Relaxed structures from a DFT study of a neutral S atom on P's site in H-covered InP(001)-2×2

They can include metastable forms and reference structures, such as a clean host or a free molecule. Learned potentials proposed many of the starting structures, and made any amorphous part.

A slab (H16In56P63S), relaxed in r2SCAN+rVV10 with the first 28 atoms held:
136
Lattice="11.7716 0 0 0 11.7716 0 0 0 35" pbc="T T F"
H 0.703 0.703 6
H 6.588 0.703 6
H 2.24 2.24 6
H 8.126 2.24 6
H 5.183 5.183 6
H 11.069 5.183 6
H 0.703 6.588 6
H 6.588 6.588 6
H 2.24 8.126 6
H 8.126 8.126 6
H 5.183 11.069 6
H 11.069 11.069 6
P 1.472 1.472 6.929
P 7.357 1.472 6.929
P 4.414 4.414 6.929
P 10.3 4.414 6.929
P 1.472 7.357 6.929
P 7.357 7.357 6.929
P 4.414 10.3 6.929
P 10.3 10.3 6.929
In 2.943 0 8.4
In 8.829 0 8.4
In 0 2.943 8.4
In 5.886 2.943 8.4
In 2.943 5.886 8.4
In 8.829 5.886 8.4
In 0 8.829 8.4
In 5.886 8.829 8.4
P 4.41 1.504 9.872
P 10.29 1.51 9.873
P 1.505 4.409 9.872
P 7.399 4.402 9.873
P 4.403 7.398 9.873
P 10.294 7.392 9.873
P 1.511 10.289 9.873
P 7.393 10.294 9.873
In 0.032 0.03 11.307
In 5.919 0.031 11.321
In 0.032 5.918 11.322
In 5.921 5.919 11.3
In 3.007 3.007 11.369
In 8.897 3.008 11.389
In 3.009 8.896 11.389
In 8.896 8.895 11.375
P 1.51 1.508 12.788
P 7.398 1.506 12.809
P 4.476 4.475 12.822
P 1.507 7.396 12.81
P 7.394 7.392 12.788
P 10.362 10.36 12.833
P 10.362 4.474 12.854
P 4.476 10.361 12.854
In 8.877 0.046 14.297
In 2.972 0.062 14.293
In 0.062 2.969 14.294
In 5.933 2.988 14.28
In 2.992 5.932 14.28
In 8.862 5.951 14.293
In 0.047 8.874 14.298
In 5.952 8.859 14.293
P 4.454 1.538 15.768
P 10.365 1.502 15.771
P 1.54 4.452 15.765
P 7.389 4.463 15.765
P 4.464 7.388 15.768
P 10.324 7.424 15.771
P 7.426 10.323 15.767
P 1.503 10.364 15.768
In 5.932 0.032 17.197
In 8.888 2.994 17.205
In 0.037 5.929 17.196
In 5.979 5.977 17.248
In 2.992 8.889 17.205
In 0.046 0.043 17.293
In 2.945 2.946 17.256
In 8.878 8.879 17.301
P 7.403 1.517 18.642
P 1.519 7.401 18.644
P 10.351 4.461 18.662
P 4.464 10.347 18.662
P 1.519 1.516 18.797
S 4.464 4.462 18.774
P 7.404 7.402 18.797
P 10.35 10.347 18.784
In 8.843 0.092 20.203
In 11.762 3.022 20.207
In 8.936 5.897 20.206
In 0.082 8.829 20.207
In 5.89 8.922 20.208
In 3.037 11.769 20.206
In 6.02 2.888 20.254
In 2.906 6.029 20.25
P 4.522 1.441 21.689
P 10.267 1.594 21.687
P 7.479 4.399 21.661
P 1.445 4.522 21.661
P 10.427 7.327 21.688
P 4.4 7.48 21.687
P 1.594 10.267 21.663
P 7.331 10.428 21.662
In 0.054 0.037 22.954
In 2.982 3 22.973
In 5.94 5.923 22.972
In 8.869 8.885 22.954
In 5.949 0.031 23.355
In 8.862 3.003 23.353
In 0.062 5.919 23.353
In 2.975 8.89 23.354
P 1.516 1.515 24.356
P 4.463 4.46 24.363
P 7.407 7.406 24.355
P 10.349 10.346 24.352
P 7.404 1.519 24.903
P 10.348 4.46 24.902
P 1.521 7.402 24.903
P 4.462 10.346 24.904
In 2.923 0.299 26.096
In 0.114 2.735 26.096
In 5.683 3.055 26.101
In 3.243 5.865 26.1
In 8.81 6.185 26.095
In 6.002 8.622 26.097
In 11.566 8.943 26.091
In 9.131 11.749 26.091
P 2.271 3.708 27.254
P 6.654 5.213 27.254
P 8.159 9.595 27.251
P 0.766 11.098 27.251
P 10.975 0.888 27.615
P 3.833 2.145 27.616
P 5.091 6.775 27.617
P 9.721 8.032 27.613
H 1.933 4.045 28.587
H 6.993 4.874 28.586
H 7.822 9.933 28.584
H 1.104 10.758 28.583

A slab (H16In56P63S), relaxed in r2SCAN+rVV10 with the first 28 atoms held:
136
Lattice="11.7716 0 0 0 11.7716 0 0 0 35" pbc="T T F"
H 0.703 0.703 6
H 6.588 0.703 6
H 2.24 2.24 6
H 8.126 2.24 6
H 5.183 5.183 6
H 11.069 5.183 6
H 0.703 6.588 6
H 6.588 6.588 6
H 2.24 8.126 6
H 8.126 8.126 6
H 5.183 11.069 6
H 11.069 11.069 6
P 1.472 1.472 6.929
P 7.357 1.472 6.929
P 4.414 4.414 6.929
P 10.3 4.414 6.929
P 1.472 7.357 6.929
P 7.357 7.357 6.929
P 4.414 10.3 6.929
P 10.3 10.3 6.929
In 2.943 0 8.4
In 8.829 0 8.4
In 0 2.943 8.4
In 5.886 2.943 8.4
In 2.943 5.886 8.4
In 8.829 5.886 8.4
In 0 8.829 8.4
In 5.886 8.829 8.4
P 4.406 1.508 9.873
P 10.291 1.51 9.873
P 1.505 4.409 9.873
P 7.395 4.406 9.873
P 4.403 7.398 9.873
P 10.294 7.391 9.873
P 1.512 10.289 9.873
P 7.393 10.292 9.872
In 0.035 0.032 11.307
In 5.915 0.03 11.314
In 0.033 5.919 11.322
In 5.917 5.921 11.307
In 3.006 3.01 11.375
In 8.898 3.013 11.382
In 3.009 8.895 11.39
In 8.896 8.893 11.376
P 1.507 1.509 12.795
P 7.394 1.509 12.795
P 4.472 4.479 12.831
P 1.508 7.395 12.808
P 7.393 7.395 12.795
P 10.363 10.359 12.832
P 10.359 4.475 12.852
P 4.476 10.364 12.852
In 2.975 0.062 14.296
In 8.871 0.052 14.276
In 0.06 2.977 14.296
In 5.935 2.986 14.275
In 2.986 5.938 14.296
In 8.861 5.949 14.296
In 0.049 8.872 14.297
In 5.945 8.862 14.296
P 10.356 1.488 15.771
P 4.446 1.555 15.77
P 1.536 4.443 15.767
P 7.373 4.471 15.768
P 4.475 7.393 15.77
P 10.328 7.422 15.77
P 7.44 10.333 15.769
P 1.507 10.361 15.767
In 5.883 11.768 17.15
In 8.926 3.043 17.158
In 0.047 5.93 17.2
In 2.992 8.88 17.208
In 0.058 0.043 17.291
In 2.979 2.995 17.298
In 5.932 5.942 17.291
In 8.879 8.869 17.298
S 7.405 1.517 18.651
P 10.348 4.463 18.68
P 1.517 7.405 18.658
P 4.464 10.351 18.68
P 1.517 1.519 18.776
P 4.466 4.46 18.766
P 7.403 7.405 18.776
P 10.346 10.353 18.768
In 3.02 0.015 20.207
In 0.017 3.026 20.21
In 8.921 5.916 20.207
In 2.954 5.982 20.206
In 0.084 8.829 20.209
In 5.887 8.896 20.209
In 8.889 0.048 20.261
In 5.919 2.993 20.262
P 4.542 1.422 21.687
P 10.268 1.616 21.687
P 7.502 4.381 21.66
P 1.448 4.539 21.663
P 10.425 7.332 21.688
P 4.385 7.477 21.688
P 1.593 10.271 21.662
P 7.31 10.428 21.66
In 0.054 0.039 22.957
In 2.985 2.999 22.958
In 5.943 5.922 22.955
In 8.869 8.888 22.955
In 5.95 0.033 23.375
In 8.862 3.004 23.375
In 0.064 5.92 23.352
In 2.976 8.889 23.352
P 7.404 7.406 24.348
P 1.518 1.521 24.35
P 4.468 4.457 24.354
P 10.344 10.352 24.354
P 7.405 1.519 24.917
P 10.351 4.466 24.907
P 1.52 7.405 24.902
P 4.458 10.344 24.906
In 2.92 0.3 26.095
In 0.117 2.74 26.097
In 5.68 3.059 26.105
In 3.245 5.865 26.091
In 8.809 6.19 26.093
In 5.999 8.622 26.095
In 11.567 8.944 26.092
In 9.131 11.751 26.103
P 2.272 3.712 27.25
P 0.767 11.099 27.25
P 6.654 5.217 27.251
P 8.156 9.594 27.251
P 10.979 0.892 27.616
P 3.83 2.146 27.616
P 5.088 6.776 27.614
P 9.721 8.034 27.613
H 1.933 4.053 28.581
H 6.997 4.882 28.583
H 7.815 9.93 28.583
H 1.107 10.759 28.581

A slab (H16In56P63S), relaxed in r2SCAN+rVV10 with the first 28 atoms held:
136
Lattice="11.7716 0 0 0 11.7716 0 0 0 35" pbc="T T F"
H 0.703 0.703 6
H 6.588 0.703 6
H 2.24 2.24 6
H 8.126 2.24 6
H 5.183 5.183 6
H 11.069 5.183 6
H 0.703 6.588 6
H 6.588 6.588 6
H 2.24 8.126 6
H 8.126 8.126 6
H 5.183 11.069 6
H 11.069 11.069 6
P 1.472 1.472 6.929
P 7.357 1.472 6.929
P 4.414 4.414 6.929
P 10.3 4.414 6.929
P 1.472 7.357 6.929
P 7.357 7.357 6.929
P 4.414 10.3 6.929
P 10.3 10.3 6.929
In 2.943 0 8.4
In 8.829 0 8.4
In 0 2.943 8.4
In 5.886 2.943 8.4
In 2.943 5.886 8.4
In 8.829 5.886 8.4
In 0 8.829 8.4
In 5.886 8.829 8.4
P 4.409 1.508 9.875
P 10.29 1.511 9.873
P 1.507 4.409 9.874
P 7.396 4.405 9.871
P 4.399 7.402 9.874
P 10.293 7.392 9.875
P 1.51 10.291 9.874
P 7.391 10.293 9.874
In 0.032 0.033 11.31
In 5.915 0.029 11.321
In 0.036 5.922 11.322
In 5.915 5.92 11.295
In 3.009 3.01 11.378
In 8.894 3.012 11.379
In 3.006 8.899 11.394
In 8.895 8.897 11.377
P 1.508 1.511 12.791
P 7.405 1.51 12.808
P 4.477 4.491 12.839
P 1.504 7.398 12.812
P 7.378 7.395 12.793
P 10.36 10.36 12.836
P 10.359 4.466 12.854
P 4.471 10.368 12.856
In 8.872 0.041 14.301
In 2.97 0.068 14.306
In 5.889 2.939 14.26
In 0.071 2.975 14.302
In 2.975 5.939 14.304
In 8.906 5.999 14.259
In 0.047 8.876 14.306
In 5.945 8.873 14.304
P 4.433 1.549 15.792
P 10.354 1.511 15.762
P 1.531 4.449 15.773
S 7.39 4.478 15.765
P 4.472 7.394 15.764
P 10.318 7.434 15.793
P 7.417 10.335 15.773
P 1.496 10.371 15.773
In 5.92 0.04 17.21
In 0.05 5.941 17.21
In 2.983 8.889 17.215
In 0.043 0.049 17.305
In 2.971 3.003 17.312
In 8.916 2.954 17.265
In 8.869 8.903 17.313
In 5.881 5.985 17.355
P 7.374 1.532 18.661
P 10.334 4.492 18.667
P 1.512 7.414 18.663
P 4.452 10.355 18.67
P 1.504 1.529 18.788
P 4.452 4.458 18.795
P 7.41 7.417 18.79
P 10.339 10.364 18.794
In 3.024 0.022 20.213
In 8.829 0.11 20.215
In 5.96 2.955 20.233
In 11.76 3.035 20.215
In 8.91 5.91 20.234
In 2.942 5.994 20.218
In 0.076 8.84 20.212
In 5.876 8.923 20.22
P 4.521 1.453 21.694
P 10.254 1.614 21.692
P 7.467 4.4 21.677
P 1.424 4.554 21.663
P 10.415 7.346 21.694
P 4.371 7.495 21.693
P 1.581 10.285 21.665
P 7.313 10.443 21.664
In 0.041 0.054 22.957
In 2.964 3.014 22.956
In 5.924 5.942 22.966
In 8.854 8.903 22.957
In 5.933 0.047 23.357
In 8.85 3.017 23.36
In 0.049 5.933 23.357
In 2.961 8.906 23.353
P 1.502 1.534 24.353
P 4.444 4.475 24.355
P 7.392 7.423 24.354
P 10.333 10.364 24.354
P 7.388 1.536 24.908
P 10.331 4.479 24.908
P 1.503 7.423 24.906
P 4.444 10.364 24.906
In 2.904 0.318 26.094
In 0.1 2.752 26.092
In 5.663 3.076 26.096
In 3.228 5.881 26.091
In 8.791 6.205 26.096
In 5.986 8.639 26.091
In 11.549 8.962 26.095
In 9.115 11.767 26.092
P 2.253 3.727 27.252
P 6.634 5.234 27.251
P 8.14 9.613 27.252
P 0.749 11.119 27.252
P 10.958 0.909 27.615
P 3.815 2.165 27.616
P 5.071 6.795 27.614
P 9.702 8.052 27.616
H 1.916 4.064 28.584
H 6.97 4.896 28.584
H 7.803 9.951 28.584
H 1.085 10.782 28.585

A slab (H16In56P63S), relaxed in r2SCAN+rVV10 with the first 28 atoms held:
136
Lattice="11.7716 0 0 0 11.7716 0 0 0 35" pbc="T T F"
H 0.703 0.703 6
H 6.588 0.703 6
H 2.24 2.24 6
H 8.126 2.24 6
H 5.183 5.183 6
H 11.069 5.183 6
H 0.703 6.588 6
H 6.588 6.588 6
H 2.24 8.126 6
H 8.126 8.126 6
H 5.183 11.069 6
H 11.069 11.069 6
P 1.472 1.472 6.929
P 7.357 1.472 6.929
P 4.414 4.414 6.929
P 10.3 4.414 6.929
P 1.472 7.357 6.929
P 7.357 7.357 6.929
P 4.414 10.3 6.929
P 10.3 10.3 6.929
In 2.943 0 8.4
In 8.829 0 8.4
In 0 2.943 8.4
In 5.886 2.943 8.4
In 2.943 5.886 8.4
In 8.829 5.886 8.4
In 0 8.829 8.4
In 5.886 8.829 8.4
P 4.408 1.507 9.874
P 10.291 1.51 9.874
P 1.508 4.409 9.875
P 7.402 4.399 9.873
P 4.405 7.396 9.871
P 10.293 7.392 9.874
P 1.511 10.289 9.873
P 7.392 10.293 9.875
In 0.033 0.032 11.31
In 5.921 0.036 11.322
In 0.029 5.915 11.321
In 5.92 5.915 11.295
In 3.01 3.01 11.378
In 8.899 3.006 11.394
In 3.012 8.895 11.379
In 8.897 8.896 11.377
P 1.511 1.509 12.791
P 7.398 1.504 12.812
P 4.491 4.478 12.839
P 1.509 7.406 12.808
P 7.395 7.378 12.792
P 10.361 10.361 12.835
P 10.368 4.472 12.856
P 4.466 10.36 12.854
In 8.877 0.049 14.306
In 2.977 0.073 14.302
In 0.066 2.969 14.306
In 5.938 2.974 14.304
In 2.94 5.891 14.26
In 8.874 5.946 14.304
In 0.039 8.871 14.302
In 5.998 8.905 14.259
P 4.449 1.531 15.777
P 10.369 1.497 15.775
P 1.549 4.433 15.789
P 7.393 4.473 15.761
S 4.477 7.39 15.768
P 10.335 7.417 15.776
P 7.434 10.317 15.789
P 1.511 10.355 15.758
In 5.943 0.047 17.209
In 8.886 2.986 17.216
In 0.042 5.918 17.209
In 0.051 0.041 17.304
In 3.001 2.974 17.313
In 2.95 8.92 17.266
In 8.9 8.873 17.313
In 5.987 5.88 17.354
P 7.414 1.511 18.662
P 10.355 4.453 18.67
P 1.532 7.375 18.661
P 4.492 10.334 18.667
P 1.529 1.504 18.787
P 4.459 4.453 18.795
P 7.417 7.41 18.79
P 10.365 10.34 18.794
In 3.047 0 20.215
In 8.852 0.088 20.212
In 5.983 2.931 20.218
In 0.011 3.013 20.212
In 8.935 5.888 20.22
In 2.966 5.971 20.232
In 0.098 8.818 20.215
In 5.899 8.899 20.233
P 4.554 1.425 21.689
P 10.286 1.582 21.69
P 7.495 4.372 21.667
P 1.454 4.521 21.667
P 10.443 7.314 21.69
P 4.4 7.467 21.702
P 1.614 10.254 21.665
P 7.346 10.414 21.667
In 0.072 0.023 22.956
In 2.997 2.982 22.957
In 5.96 5.907 22.966
In 8.886 8.872 22.958
In 5.962 0.021 23.355
In 8.878 2.99 23.352
In 0.075 5.906 23.355
In 2.99 8.878 23.359
P 1.534 1.503 24.352
P 4.475 4.445 24.355
P 7.422 7.392 24.353
P 10.365 10.334 24.354
P 7.423 1.504 24.905
P 10.364 4.445 24.905
P 1.536 7.388 24.908
P 4.479 10.332 24.907
In 2.938 0.287 26.091
In 0.131 2.718 26.093
In 5.695 3.042 26.091
In 3.262 5.849 26.096
In 8.826 6.173 26.091
In 6.018 8.605 26.095
In 11.581 8.929 26.092
In 9.149 11.736 26.094
P 6.673 5.194 27.25
P 2.288 3.693 27.251
P 8.174 9.58 27.251
P 0.786 11.082 27.252
P 10.996 0.872 27.618
P 3.85 2.131 27.616
P 5.111 6.756 27.617
P 9.736 8.017 27.616
H 1.952 4.027 28.585
H 7.011 4.857 28.582
H 7.84 9.915 28.585
H 1.123 10.744 28.584
